Relaxed structures from a DFT study of an adlayer of atomic H on Al-terminated θ-CuAl2(001)

They can include metastable forms and reference structures, such as a clean host or a free molecule. Learned potentials proposed many of the starting structures, and made any amorphous part.

A slab (Al64Cu24H28), relaxed in rev-vdW-DF2 with the first 48 atoms held:
116
Lattice="12.0884 0 0 0 12.0884 0 0 0 22.5" pbc="T T F"
Al 3.979 0.957 6
Al 10.023 0.957 6
Al 0.957 2.065 6
Al 7.001 2.065 6
Al 5.088 3.979 6
Al 11.132 3.979 6
Al 2.065 5.088 6
Al 8.11 5.088 6
Al 3.979 7.001 6
Al 10.023 7.001 6
Al 0.957 8.11 6
Al 7.001 8.11 6
Al 5.088 10.023 6
Al 11.132 10.023 6
Al 2.065 11.132 6
Al 8.11 11.132 6
Cu 0 0 7.218
Cu 6.044 0 7.218
Cu 3.022 3.022 7.218
Cu 9.066 3.022 7.218
Cu 0 6.044 7.218
Cu 6.044 6.044 7.218
Cu 3.022 9.066 7.218
Cu 9.066 9.066 7.218
Al 2.065 0.957 8.435
Al 8.11 0.957 8.435
Al 5.088 2.065 8.435
Al 11.132 2.065 8.435
Al 0.957 3.979 8.435
Al 7.001 3.979 8.435
Al 3.979 5.088 8.435
Al 10.023 5.088 8.435
Al 2.065 7.001 8.435
Al 8.11 7.001 8.435
Al 5.088 8.11 8.435
Al 11.132 8.11 8.435
Al 0.957 10.023 8.435
Al 7.001 10.023 8.435
Al 3.979 11.132 8.435
Al 10.023 11.132 8.435
Cu 0 0 9.653
Cu 6.044 0 9.653
Cu 3.022 3.022 9.653
Cu 9.066 3.022 9.653
Cu 0 6.044 9.653
Cu 6.044 6.044 9.653
Cu 3.022 9.066 9.653
Cu 9.066 9.066 9.653
Al 4.067 7.051 10.738
Al 4.19 1.172 10.947
Al 0.979 2.043 10.907
Al 7.027 2.041 10.902
Al 5.071 3.983 10.908
Al 11.104 4.004 10.908
Al 7.91 4.876 10.931
Al 7.019 8.088 10.899
Al 5.062 10.044 10.899
Al 1.855 10.943 10.942
Al 10.244 1.206 10.956
Al 1.82 4.823 10.953
Al 10.227 7.21 10.96
Al 1.162 7.883 10.968
Al 10.879 10.277 10.972
Al 7.874 10.927 10.958
H 3.023 0.005 11.243
H 9.069 6.046 11.243
H 12.079 9.086 11.175
H 9.103 12.062 11.201
H 2.948 6.017 11.398
Cu 6.037 -0.001 12.194
Cu 12.085 0.029 12.199
Cu 3.025 3.027 12.194
Cu 9.063 3.024 12.183
Cu 6.047 6.03 12.156
Cu 12.086 6.025 12.21
Cu 3.022 9.079 12.173
Cu 9.037 9.064 12.212
Al 5.058 8.08 12.997
H 9.079 0.017 13.549
Al 1.794 1.239 13.506
Al 7.846 1.217 13.489
Al 4.82 1.809 13.543
Al 7.263 4.23 13.531
Al 10.287 4.812 13.506
Al 4.241 4.862 13.482
H 9.084 6.04 13.525
Al 7.864 7.242 13.537
Al 1.839 7.268 13.539
Al 10.862 7.839 13.543
H 12.08 9.071 13.523
Al 1.208 10.304 13.531
Al 4.222 10.903 13.534
H 2.98 12.081 13.525
Al 10.864 1.81 13.563
H 0 3.026 13.588
H 6.038 3.023 13.583
Al 1.219 4.244 13.574
Al 7.264 10.297 13.551
Al 10.271 10.88 13.557
H 3.052 6.082 13.669
H 6.04 9.063 13.943
H 4.443 1.428 15.042
H 1.453 1.586 15.024
H 7.497 1.588 15
H 10.614 4.446 15.023
H 4.648 4.544 14.994
H 7.63 4.626 15.027
H 1.49 7.689 15.035
H 1.581 10.639 15.039
H 7.651 10.695 15.047
H 10.496 1.445 15.066
H 1.584 4.595 15.083
H 7.521 7.536 15.064
H 10.512 7.486 15.054
H 10.666 10.507 15.052
H 4.54 10.576 15.059

A slab (Al64Cu24H28), relaxed in rev-vdW-DF2 with the first 48 atoms held:
116
Lattice="12.0884 0 0 0 12.0884 0 0 0 22.5" pbc="T T F"
Al 3.979 0.957 6
Al 10.023 0.957 6
Al 0.957 2.065 6
Al 7.001 2.065 6
Al 5.088 3.979 6
Al 11.132 3.979 6
Al 2.065 5.088 6
Al 8.11 5.088 6
Al 3.979 7.001 6
Al 10.023 7.001 6
Al 0.957 8.11 6
Al 7.001 8.11 6
Al 5.088 10.023 6
Al 11.132 10.023 6
Al 2.065 11.132 6
Al 8.11 11.132 6
Cu 0 0 7.218
Cu 6.044 0 7.218
Cu 3.022 3.022 7.218
Cu 9.066 3.022 7.218
Cu 0 6.044 7.218
Cu 6.044 6.044 7.218
Cu 3.022 9.066 7.218
Cu 9.066 9.066 7.218
Al 2.065 0.957 8.435
Al 8.11 0.957 8.435
Al 5.088 2.065 8.435
Al 11.132 2.065 8.435
Al 0.957 3.979 8.435
Al 7.001 3.979 8.435
Al 3.979 5.088 8.435
Al 10.023 5.088 8.435
Al 2.065 7.001 8.435
Al 8.11 7.001 8.435
Al 5.088 8.11 8.435
Al 11.132 8.11 8.435
Al 0.957 10.023 8.435
Al 7.001 10.023 8.435
Al 3.979 11.132 8.435
Al 10.023 11.132 8.435
Cu 0 0 9.653
Cu 6.044 0 9.653
Cu 3.022 3.022 9.653
Cu 9.066 3.022 9.653
Cu 0 6.044 9.653
Cu 6.044 6.044 9.653
Cu 3.022 9.066 9.653
Cu 9.066 9.066 9.653
Al 4.189 1.167 10.942
Al 10.234 1.167 10.942
Al 0.981 2.041 10.892
Al 7.024 2.042 10.889
Al 5.064 4.002 10.889
Al 11.109 4.001 10.889
Al 1.855 4.877 10.943
Al 7.899 4.877 10.944
Al 4.189 7.211 10.943
Al 10.233 7.211 10.944
Al 0.98 8.086 10.889
Al 7.023 8.087 10.886
Al 5.064 10.047 10.89
Al 11.108 10.046 10.889
Al 1.855 10.922 10.942
Al 7.899 10.922 10.944
H 3.022 0 11.243
H 9.066 0 11.242
H 3.022 6.044 11.242
H 9.066 6.045 11.241
Cu 0 0 12.172
Cu 6.044 0 12.172
Cu 3.022 3.022 12.172
Cu 9.066 3.022 12.172
Cu 0 6.044 12.172
Cu 6.044 6.044 12.172
Cu 3.021 9.066 12.172
Cu 9.066 9.066 12.172
Al 1.808 1.213 13.481
Al 7.851 1.212 13.48
Al 4.822 1.802 13.544
Al 10.865 1.803 13.544
Al 1.217 4.244 13.543
Al 7.263 4.242 13.544
Al 4.233 4.831 13.479
Al 10.277 4.832 13.478
Al 1.809 7.258 13.48
Al 7.851 7.258 13.479
Al 4.823 7.845 13.545
Al 10.866 7.846 13.544
Al 1.218 10.287 13.544
Al 7.264 10.285 13.544
Al 4.233 10.877 13.479
Al 10.278 10.876 13.479
H 3.023 0.002 13.556
H 9.069 0.004 13.557
H 0.006 3.015 13.551
H 6.046 3.019 13.552
H 3.021 6.044 13.556
H 9.066 6.046 13.556
H 0.002 9.063 13.552
H 6.047 9.062 13.552
H 4.459 1.435 15.049
H 10.503 1.435 15.048
H 1.442 1.579 14.989
H 7.485 1.581 14.987
H 4.606 4.46 14.984
H 10.651 4.458 14.982
H 1.588 4.606 15.047
H 7.632 4.608 15.047
H 4.457 7.479 15.049
H 10.502 7.478 15.048
H 1.44 7.625 14.987
H 7.484 7.625 14.987
H 4.606 10.504 14.984
H 10.65 10.503 14.984
H 1.587 10.651 15.048
H 7.631 10.653 15.047

A slab (Al64Cu24H28), relaxed in rev-vdW-DF2 with the first 48 atoms held:
116
Lattice="12.0884 0 0 0 12.0884 0 0 0 22.5" pbc="T T F"
Al 3.979 0.957 6
Al 10.023 0.957 6
Al 0.957 2.065 6
Al 7.001 2.065 6
Al 5.088 3.979 6
Al 11.132 3.979 6
Al 2.065 5.088 6
Al 8.11 5.088 6
Al 3.979 7.001 6
Al 10.023 7.001 6
Al 0.957 8.11 6
Al 7.001 8.11 6
Al 5.088 10.023 6
Al 11.132 10.023 6
Al 2.065 11.132 6
Al 8.11 11.132 6
Cu 0 0 7.218
Cu 6.044 0 7.218
Cu 3.022 3.022 7.218
Cu 9.066 3.022 7.218
Cu 0 6.044 7.218
Cu 6.044 6.044 7.218
Cu 3.022 9.066 7.218
Cu 9.066 9.066 7.218
Al 2.065 0.957 8.435
Al 8.11 0.957 8.435
Al 5.088 2.065 8.435
Al 11.132 2.065 8.435
Al 0.957 3.979 8.435
Al 7.001 3.979 8.435
Al 3.979 5.088 8.435
Al 10.023 5.088 8.435
Al 2.065 7.001 8.435
Al 8.11 7.001 8.435
Al 5.088 8.11 8.435
Al 11.132 8.11 8.435
Al 0.957 10.023 8.435
Al 7.001 10.023 8.435
Al 3.979 11.132 8.435
Al 10.023 11.132 8.435
Cu 0 0 9.653
Cu 6.044 0 9.653
Cu 3.022 3.022 9.653
Cu 9.066 3.022 9.653
Cu 0 6.044 9.653
Cu 6.044 6.044 9.653
Cu 3.022 9.066 9.653
Cu 9.066 9.066 9.653
Al 5.177 3.902 10.726
Al 11.121 3.95 10.843
Al 4.201 1.108 10.941
Al 10.225 1.15 10.927
Al 0.973 2.019 10.909
Al 7.053 1.996 10.894
Al 7.891 4.877 10.928
Al 4.184 7.231 10.907
Al 10.2 7.207 10.927
Al 0.961 8.088 10.882
Al 7.013 8.1 10.867
Al 5.067 10.033 10.883
Al 11.111 10.037 10.89
Al 1.845 10.904 10.942
Al 7.918 10.923 10.933
Al 1.709 4.771 10.996
H 9.068 0.001 11.309
H 3.01 12.067 11.274
H 3.02 5.945 11.428
H 9.043 6.036 11.39
Cu 3.076 2.938 12.123
Cu 9.026 3.002 12.176
Cu 6.039 6.06 12.162
Cu 12.041 6.071 12.174
Cu 3.011 9.037 12.181
Cu 9.055 9.07 12.179
Cu 6.063 12.044 12.174
Cu 12.083 12.086 12.185
Al 3.924 5.146 12.842
Al 10.023 4.96 13.18
Al 1.82 1.18 13.477
Al 7.873 1.188 13.457
Al 10.882 1.844 13.504
H 0.115 2.994 13.513
H 3.175 3.632 13.543
Al 7.143 4.214 13.519
Al 1.758 7.287 13.468
Al 7.779 7.309 13.478
Al 10.829 7.91 13.543
H 0.046 9.032 13.535
H 6.086 9.03 13.521
Al 1.227 10.297 13.545
Al 7.275 10.287 13.541
Al 4.237 10.837 13.457
Al 10.289 10.878 13.467
Al 4.933 1.691 13.551
H 5.81 3.154 13.616
Al 4.804 7.884 13.573
H 3.006 12.024 13.56
H 9.087 0.015 13.653
H 9.016 6.116 13.795
H 2.972 6.057 13.856
Al 0.385 4.579 14.088
H 10.809 4.575 14.674
H 7.328 1.618 14.903
H 4.398 1.454 15.03
H 1.525 1.597 14.984
H 10.543 1.585 15.041
H 7.506 4.564 15.032
H 1.402 7.572 15.001
H 7.464 7.645 15.006
H 4.619 10.451 14.96
H 10.663 10.464 14.966
H 4.512 7.507 15.089
H 10.578 7.485 15.057
H 1.569 10.624 15.064
H 7.603 10.64 15.058
H 1.383 4.617 15.315

A slab (Al64Cu24H32), relaxed in rev-vdW-DF2 with the first 48 atoms held:
120
Lattice="12.0884 0 0 0 12.0884 0 0 0 22.5" pbc="T T F"
Al 3.979 0.957 6
Al 10.023 0.957 6
Al 0.957 2.065 6
Al 7.001 2.065 6
Al 5.088 3.979 6
Al 11.132 3.979 6
Al 2.065 5.088 6
Al 8.11 5.088 6
Al 3.979 7.001 6
Al 10.023 7.001 6
Al 0.957 8.11 6
Al 7.001 8.11 6
Al 5.088 10.023 6
Al 11.132 10.023 6
Al 2.065 11.132 6
Al 8.11 11.132 6
Cu 0 0 7.218
Cu 6.044 0 7.218
Cu 3.022 3.022 7.218
Cu 9.066 3.022 7.218
Cu 0 6.044 7.218
Cu 6.044 6.044 7.218
Cu 3.022 9.066 7.218
Cu 9.066 9.066 7.218
Al 2.065 0.957 8.435
Al 8.11 0.957 8.435
Al 5.088 2.065 8.435
Al 11.132 2.065 8.435
Al 0.957 3.979 8.435
Al 7.001 3.979 8.435
Al 3.979 5.088 8.435
Al 10.023 5.088 8.435
Al 2.065 7.001 8.435
Al 8.11 7.001 8.435
Al 5.088 8.11 8.435
Al 11.132 8.11 8.435
Al 0.957 10.023 8.435
Al 7.001 10.023 8.435
Al 3.979 11.132 8.435
Al 10.023 11.132 8.435
Cu 0 0 9.653
Cu 6.044 0 9.653
Cu 3.022 3.022 9.653
Cu 9.066 3.022 9.653
Cu 0 6.044 9.653
Cu 6.044 6.044 9.653
Cu 3.022 9.066 9.653
Cu 9.066 9.066 9.653
Al 4.228 1.206 10.988
Al 10.271 1.205 10.987
Al 1.206 1.816 10.988
Al 7.25 1.816 10.988
Al 4.839 4.227 10.988
Al 10.884 4.227 10.987
Al 1.817 4.838 10.988
Al 7.861 4.839 10.988
Al 4.227 7.249 10.987
Al 10.271 7.249 10.987
Al 1.206 7.86 10.988
Al 7.249 7.861 10.987
Al 4.839 10.272 10.988
Al 10.883 10.271 10.988
Al 1.817 10.883 10.987
Al 7.861 10.883 10.988
H 3.021 0.001 11.153
H 9.065 0.001 11.153
H 0.001 3.022 11.151
H 6.045 3.022 11.152
H 3.021 6.045 11.153
H 9.065 6.045 11.152
H 0 9.066 11.151
H 6.044 9.066 11.151
Cu -0.001 0 12.245
Cu 6.044 0 12.246
Cu 3.022 3.022 12.246
Cu 9.066 3.022 12.245
Cu 0 6.044 12.246
Cu 6.044 6.044 12.245
Cu 3.022 9.066 12.245
Cu 9.066 9.067 12.246
H 3.024 0.003 13.589
H 9.066 0.001 13.588
Al 1.801 1.219 13.587
Al 7.846 1.22 13.587
Al 4.824 1.803 13.586
Al 10.867 1.803 13.585
H 0.002 3.019 13.591
H 6.046 3.02 13.593
Al 1.219 4.242 13.586
Al 7.263 4.242 13.587
Al 4.24 4.825 13.586
Al 10.285 4.824 13.585
H 3.022 6.045 13.588
H 9.067 6.046 13.591
Al 1.801 7.265 13.588
Al 7.845 7.265 13.586
Al 4.825 7.846 13.585
Al 10.867 7.846 13.586
H 0.002 9.064 13.593
H 6.045 9.065 13.591
Al 1.219 10.286 13.586
Al 7.264 10.286 13.586
Al 4.24 10.869 13.586
Al 10.286 10.87 13.587
H 4.458 1.436 15.09
H 10.502 1.435 15.089
H 1.438 1.587 15.092
H 7.483 1.586 15.092
H 4.61 4.459 15.089
H 10.656 4.457 15.089
H 1.588 4.61 15.09
H 7.632 4.61 15.09
H 4.457 7.479 15.089
H 10.502 7.48 15.091
H 1.44 7.63 15.092
H 7.481 7.632 15.091
H 4.611 10.502 15.089
H 10.654 10.504 15.09
H 1.589 10.656 15.088
H 7.632 10.655 15.09

A slab (Al64Cu24H32), relaxed in rev-vdW-DF2 with the first 48 atoms held:
120
Lattice="12.0884 0 0 0 12.0884 0 0 0 22.5" pbc="T T F"
Al 3.979 0.957 6
Al 10.023 0.957 6
Al 0.957 2.065 6
Al 7.001 2.065 6
Al 5.088 3.979 6
Al 11.132 3.979 6
Al 2.065 5.088 6
Al 8.11 5.088 6
Al 3.979 7.001 6
Al 10.023 7.001 6
Al 0.957 8.11 6
Al 7.001 8.11 6
Al 5.088 10.023 6
Al 11.132 10.023 6
Al 2.065 11.132 6
Al 8.11 11.132 6
Cu 0 0 7.218
Cu 6.044 0 7.218
Cu 3.022 3.022 7.218
Cu 9.066 3.022 7.218
Cu 0 6.044 7.218
Cu 6.044 6.044 7.218
Cu 3.022 9.066 7.218
Cu 9.066 9.066 7.218
Al 2.065 0.957 8.435
Al 8.11 0.957 8.435
Al 5.088 2.065 8.435
Al 11.132 2.065 8.435
Al 0.957 3.979 8.435
Al 7.001 3.979 8.435
Al 3.979 5.088 8.435
Al 10.023 5.088 8.435
Al 2.065 7.001 8.435
Al 8.11 7.001 8.435
Al 5.088 8.11 8.435
Al 11.132 8.11 8.435
Al 0.957 10.023 8.435
Al 7.001 10.023 8.435
Al 3.979 11.132 8.435
Al 10.023 11.132 8.435
Cu 0 0 9.653
Cu 6.044 0 9.653
Cu 3.022 3.022 9.653
Cu 9.066 3.022 9.653
Cu 0 6.044 9.653
Cu 6.044 6.044 9.653
Cu 3.022 9.066 9.653
Cu 9.066 9.066 9.653
Al 4.878 4.238 10.946
Al 2.06 5.093 10.903
Al 4.009 7.024 10.922
Al 1.889 10.948 10.901
Al 4.266 1.226 10.969
Al 10.262 1.181 10.963
Al 1.254 1.782 11.049
Al 7.262 1.812 10.988
Al 10.969 4.178 10.954
Al 7.888 4.858 10.964
Al 10.274 7.236 10.963
Al 1.209 7.849 10.956
Al 7.207 7.87 10.964
Al 4.862 10.235 10.957
Al 10.884 10.237 10.968
Al 7.86 10.878 10.986
H 0.053 2.972 11.234
H 6.043 2.996 11.178
H 9.078 6.048 11.188
H 12.069 9.029 11.233
H 6.06 9.084 11.232
H 9.052 12.085 11.169
H 2.985 0.114 11.257
Cu 6.042 -0.001 12.247
Cu 9.084 3.022 12.223
Cu 3.099 3.124 12.187
Cu 0.027 6.027 12.232
Cu 6.034 6.043 12.219
Cu 3.032 9.043 12.201
Cu 9.047 9.044 12.24
Cu 12.061 12.032 12.215
H 1.909 2.271 12.812
Al 1.123 10.033 13.326
H 9.078 0.013 13.548
H 3.067 0.12 13.528
Al 10.871 1.795 13.544
Al 1.206 4.224 13.519
Al 4.823 7.837 13.52
Al 4.218 10.877 13.536
Al 7.851 1.221 13.584
Al 4.826 1.826 13.579
H 6.098 2.99 13.587
H 12.072 3.02 13.609
Al 7.269 4.237 13.551
Al 4.272 4.836 13.591
Al 10.285 4.785 13.555
H 9.134 6.097 13.56
Al 1.821 7.205 13.567
Al 7.82 7.245 13.562
Al 10.787 7.743 13.58
H 6.002 9.104 13.595
Al 7.253 10.277 13.58
Al 10.238 10.826 13.575
H 3.07 6.061 13.668
H 11.932 9.068 13.734
Al 1.487 0.445 14.076
H 1.496 10.864 14.761
H 1.685 4.456 15.022
H 7.669 4.643 15.038
H 4.472 7.526 15.043
H 1.458 7.698 15.044
H 10.524 1.42 15.054
H 4.442 1.517 15.089
H 7.52 1.577 15.098
H 4.684 4.474 15.086
H 10.674 4.473 15.067
H 10.528 7.463 15.124
H 7.463 7.616 15.067
H 4.452 10.545 15.075
H 10.643 10.598 15.098
H 7.637 10.663 15.076
H 1.418 1.44 15.304

A slab (Al64Cu24H32), relaxed in rev-vdW-DF2 with the first 48 atoms held:
120
Lattice="12.0884 0 0 0 12.0884 0 0 0 22.5" pbc="T T F"
Al 3.979 0.957 6
Al 10.023 0.957 6
Al 0.957 2.065 6
Al 7.001 2.065 6
Al 5.088 3.979 6
Al 11.132 3.979 6
Al 2.065 5.088 6
Al 8.11 5.088 6
Al 3.979 7.001 6
Al 10.023 7.001 6
Al 0.957 8.11 6
Al 7.001 8.11 6
Al 5.088 10.023 6
Al 11.132 10.023 6
Al 2.065 11.132 6
Al 8.11 11.132 6
Cu 0 0 7.218
Cu 6.044 0 7.218
Cu 3.022 3.022 7.218
Cu 9.066 3.022 7.218
Cu 0 6.044 7.218
Cu 6.044 6.044 7.218
Cu 3.022 9.066 7.218
Cu 9.066 9.066 7.218
Al 2.065 0.957 8.435
Al 8.11 0.957 8.435
Al 5.088 2.065 8.435
Al 11.132 2.065 8.435
Al 0.957 3.979 8.435
Al 7.001 3.979 8.435
Al 3.979 5.088 8.435
Al 10.023 5.088 8.435
Al 2.065 7.001 8.435
Al 8.11 7.001 8.435
Al 5.088 8.11 8.435
Al 11.132 8.11 8.435
Al 0.957 10.023 8.435
Al 7.001 10.023 8.435
Al 3.979 11.132 8.435
Al 10.023 11.132 8.435
Cu 0 0 9.653
Cu 6.044 0 9.653
Cu 3.022 3.022 9.653
Cu 9.066 3.022 9.653
Cu 0 6.044 9.653
Cu 6.044 6.044 9.653
Cu 3.022 9.066 9.653
Cu 9.066 9.066 9.653
Al 0.934 2.045 10.906
Al 11.086 4.003 10.933
Al 4.162 7.184 10.915
Al 4.185 1.176 10.952
Al 10.25 1.198 10.963
Al 7.199 1.865 10.958
Al 1.76 4.807 10.96
Al 7.908 4.869 10.951
Al 10.27 7.224 10.975
Al 1.182 7.865 10.964
Al 7.255 7.894 10.968
Al 4.846 10.273 10.968
Al 10.896 10.271 10.968
Al 1.819 10.924 10.964
Al 7.862 10.89 10.969
Al 4.784 4.285 11.06
H 5.97 3.05 11.199
H 9.055 6.078 11.21
H 0.014 9.079 11.189
H 6.07 9.105 11.219
H 3.054 12.042 11.223
H 9.061 12.079 11.185
H 3.07 5.914 11.258
Cu 6.041 0.011 12.243
Cu 12.084 0.026 12.219
Cu 2.922 2.939 12.192
Cu 9.066 3.024 12.211
Cu -0.001 6.021 12.233
Cu 6.088 6.103 12.213
Cu 3.015 9.068 12.214
Cu 9.093 9.084 12.242
H 4.013 3.979 12.751
Al 4.919 8.081 13.352
Al 7.263 4.242 13.527
Al 10.282 4.816 13.528
H 2.983 5.926 13.544
Al 1.837 7.236 13.536
Al 1.768 1.221 13.553
Al 7.862 1.252 13.551
Al 4.832 1.806 13.554
Al 10.861 1.814 13.562
H 5.999 3.064 13.571
Al 1.2 4.217 13.597
H 9.063 6.037 13.554
Al 7.902 7.303 13.579
Al 10.885 7.842 13.566
H 0.034 9.043 13.574
Al 1.226 10.298 13.56
Al 7.365 10.392 13.594
Al 4.238 10.916 13.576
Al 10.316 10.896 13.566
H 8.98 12.013 13.586
H 2.977 12.062 13.591
H 12.056 3.026 13.657
H 6.187 9.082 13.706
Al 4.563 5.571 14.065
H 4.564 7.242 14.779
H 10.438 1.396 15.041
H 7.451 1.615 15.047
H 7.606 4.601 15.041
H 1.397 1.522 15.074
H 4.369 1.531 15.052
H 1.606 4.544 15.098
H 10.609 4.473 15.051
H 7.481 7.55 15.094
H 10.521 7.478 15.073
H 1.556 7.574 15.066
H 4.581 10.429 15.057
H 10.685 10.525 15.069
H 1.588 10.617 15.075
H 7.602 10.65 15.145
H 4.636 4.579 15.293

A slab (Al64Cu24H32), relaxed in rev-vdW-DF2 with the first 48 atoms held:
120
Lattice="12.0884 0 0 0 12.0884 0 0 0 22.5" pbc="T T F"
Al 3.979 0.957 6
Al 10.023 0.957 6
Al 0.957 2.065 6
Al 7.001 2.065 6
Al 5.088 3.979 6
Al 11.132 3.979 6
Al 2.065 5.088 6
Al 8.11 5.088 6
Al 3.979 7.001 6
Al 10.023 7.001 6
Al 0.957 8.11 6
Al 7.001 8.11 6
Al 5.088 10.023 6
Al 11.132 10.023 6
Al 2.065 11.132 6
Al 8.11 11.132 6
Cu 0 0 7.218
Cu 6.044 0 7.218
Cu 3.022 3.022 7.218
Cu 9.066 3.022 7.218
Cu 0 6.044 7.218
Cu 6.044 6.044 7.218
Cu 3.022 9.066 7.218
Cu 9.066 9.066 7.218
Al 2.065 0.957 8.435
Al 8.11 0.957 8.435
Al 5.088 2.065 8.435
Al 11.132 2.065 8.435
Al 0.957 3.979 8.435
Al 7.001 3.979 8.435
Al 3.979 5.088 8.435
Al 10.023 5.088 8.435
Al 2.065 7.001 8.435
Al 8.11 7.001 8.435
Al 5.088 8.11 8.435
Al 11.132 8.11 8.435
Al 0.957 10.023 8.435
Al 7.001 10.023 8.435
Al 3.979 11.132 8.435
Al 10.023 11.132 8.435
Cu 0 0 9.653
Cu 6.044 0 9.653
Cu 3.022 3.022 9.653
Cu 9.066 3.022 9.653
Cu 0 6.044 9.653
Cu 6.044 6.044 9.653
Cu 3.022 9.066 9.653
Cu 9.066 9.066 9.653
Al 4.27 1.22 10.978
Al 10.257 1.188 10.972
Al 7.275 1.802 10.995
Al 4.889 4.228 10.962
Al 10.931 4.188 10.982
Al 7.876 4.84 10.98
Al 1.841 4.864 10.953
Al 10.275 7.24 11.022
Al 4.241 7.253 10.988
Al 1.22 7.842 10.971
Al 7.25 7.855 10.993
Al 10.878 10.239 10.96
Al 4.842 10.27 10.985
Al 1.851 10.912 10.992
Al 7.852 10.879 10.985
Al 1.265 1.744 11.08
H 9.028 0.018 11.159
H 2.962 0.115 11.239
H 0.078 2.995 11.184
H 6.062 3.003 11.169
H 9.065 6.047 11.166
H 3.03 6.066 11.168
H 12.086 9.035 11.154
H 6.032 9.056 11.173
Cu 9.09 3.03 12.241
Cu 3.104 3.099 12.206
Cu 0.025 6.037 12.239
Cu 6.057 6.048 12.247
Cu 3.013 9.062 12.239
Cu 9.053 9.067 12.237
Cu 12.028 12.032 12.214
Cu 6.039 0.002 12.259
H 1.997 2.106 12.78
Al 0.873 9.88 13.372
H 3.053 0.108 13.567
Al 7.86 1.239 13.598
Al 4.846 1.842 13.599
Al 10.892 1.828 13.552
H 0.05 3.002 13.605
H 6.107 3.006 13.571
Al 1.227 4.245 13.571
Al 7.294 4.264 13.593
Al 4.271 4.843 13.597
Al 10.318 4.897 13.575
H 8.974 5.941 13.575
H 3.051 6.053 13.575
Al 1.797 7.252 13.607
Al 7.923 7.285 13.59
Al 4.834 7.851 13.587
Al 11.047 8.02 13.571
H 6.019 9.099 13.606
Al 7.257 10.296 13.591
Al 10.246 10.832 13.58
Al 4.181 10.886 13.557
H 9.053 12.087 13.567
Al 1.453 0.317 14.095
H 1.431 10.767 14.747
H 10.455 7.422 14.939
H 10.517 1.438 15.051
H 4.451 1.508 15.1
H 7.492 1.579 15.107
H 1.705 4.488 15.07
H 4.665 4.463 15.091
H 10.692 4.472 15.063
H 7.614 4.574 15.118
H 4.474 7.479 15.091
H 7.496 7.63 15.083
H 4.466 10.536 15.085
H 10.64 10.588 15.111
H 7.619 10.658 15.098
H 1.51 7.552 15.151
H 1.371 1.364 15.28

A slab (Al64Cu24H35), relaxed in rev-vdW-DF2 with the first 48 atoms held:
123
Lattice="12.0884 0 0 0 12.0884 0 0 0 22.5" pbc="T T F"
Al 3.979 0.957 6
Al 10.023 0.957 6
Al 0.957 2.065 6
Al 7.001 2.065 6
Al 5.088 3.979 6
Al 11.132 3.979 6
Al 2.065 5.088 6
Al 8.11 5.088 6
Al 3.979 7.001 6
Al 10.023 7.001 6
Al 0.957 8.11 6
Al 7.001 8.11 6
Al 5.088 10.023 6
Al 11.132 10.023 6
Al 2.065 11.132 6
Al 8.11 11.132 6
Cu 0 0 7.218
Cu 6.044 0 7.218
Cu 3.022 3.022 7.218
Cu 9.066 3.022 7.218
Cu 0 6.044 7.218
Cu 6.044 6.044 7.218
Cu 3.022 9.066 7.218
Cu 9.066 9.066 7.218
Al 2.065 0.957 8.435
Al 8.11 0.957 8.435
Al 5.088 2.065 8.435
Al 11.132 2.065 8.435
Al 0.957 3.979 8.435
Al 7.001 3.979 8.435
Al 3.979 5.088 8.435
Al 10.023 5.088 8.435
Al 2.065 7.001 8.435
Al 8.11 7.001 8.435
Al 5.088 8.11 8.435
Al 11.132 8.11 8.435
Al 0.957 10.023 8.435
Al 7.001 10.023 8.435
Al 3.979 11.132 8.435
Al 10.023 11.132 8.435
Cu 0 0 9.653
Cu 6.044 0 9.653
Cu 3.022 3.022 9.653
Cu 9.066 3.022 9.653
Cu 0 6.044 9.653
Cu 6.044 6.044 9.653
Cu 3.022 9.066 9.653
Cu 9.066 9.066 9.653
Al 7.138 7.981 10.843
Al 4.116 1.121 10.895
Al 10.164 1.15 10.927
Al 1.106 1.847 10.91
Al 7.168 1.888 10.924
Al 7.879 4.865 10.932
Al 4.129 7.131 10.854
Al 10.269 7.2 10.944
Al 10.976 10.17 10.865
Al 4.827 10.273 10.932
Al 10.854 4.23 10.972
Al 4.784 4.26 11.034
Al 1.769 4.8 10.966
Al 1.2 7.817 10.955
Al 7.8 10.846 11.032
Al 1.734 10.822 11.062
H 12.073 3.072 11.238
H 5.978 3.072 11.27
H 3.073 5.878 11.317
H 9.09 6.019 11.328
H 0.169 9.135 11.33
H 2.985 11.972 11.259
H 8.968 12.062 11.344
H 6.132 9.243 11.406
Cu 12.009 0.044 12.203
Cu 5.95 0.077 12.226
Cu 2.938 2.914 12.195
Cu 6.069 6.1 12.19
Cu 3.096 8.979 12.195
Cu 9.132 9.015 12.198
Cu 9.026 3.028 12.252
Cu 0.024 6.021 12.275
H 4.043 3.916 12.771
H 2.108 10.092 12.791
H 7.081 11.155 12.758
Al 8.036 7.013 13.233
Al 5.002 8.059 13.317
Al 10.05 11.004 13.266
Al 1.764 1.2 13.539
Al 10.826 1.819 13.547
Al 7.234 4.211 13.535
Al 10.965 7.841 13.543
Al 7.758 1.294 13.555
Al 4.778 1.803 13.567
H 5.98 3.043 13.631
H 11.989 3.097 13.589
Al 1.254 4.197 13.598
Al 10.385 4.718 13.604
H 2.982 5.883 13.579
Al 1.874 7.225 13.555
H 0.166 9.007 13.566
Al 4.211 10.923 13.583
H 2.923 12.036 13.637
H 8.951 0.042 13.801
H 9.245 6.042 13.789
H 6.094 9.257 13.771
Al 4.574 5.563 14.065
Al 0.445 10.608 14.067
Al 7.75 9.438 14.173
H 7.649 7.759 14.737
H 10.859 10.601 14.717
H 4.634 7.243 14.766
H 1.333 1.56 15.034
H 7.551 4.693 15.028
H 10.535 1.403 15.059
H 4.296 1.55 15.065
H 7.329 1.517 15.077
H 1.613 4.489 15.118
H 1.652 7.599 15.087
H 10.543 7.715 15.078
H 4.461 10.457 15.087
H 10.612 4.442 15.156
H 4.65 4.588 15.308
H 1.415 10.693 15.314
H 7.858 10.378 15.444
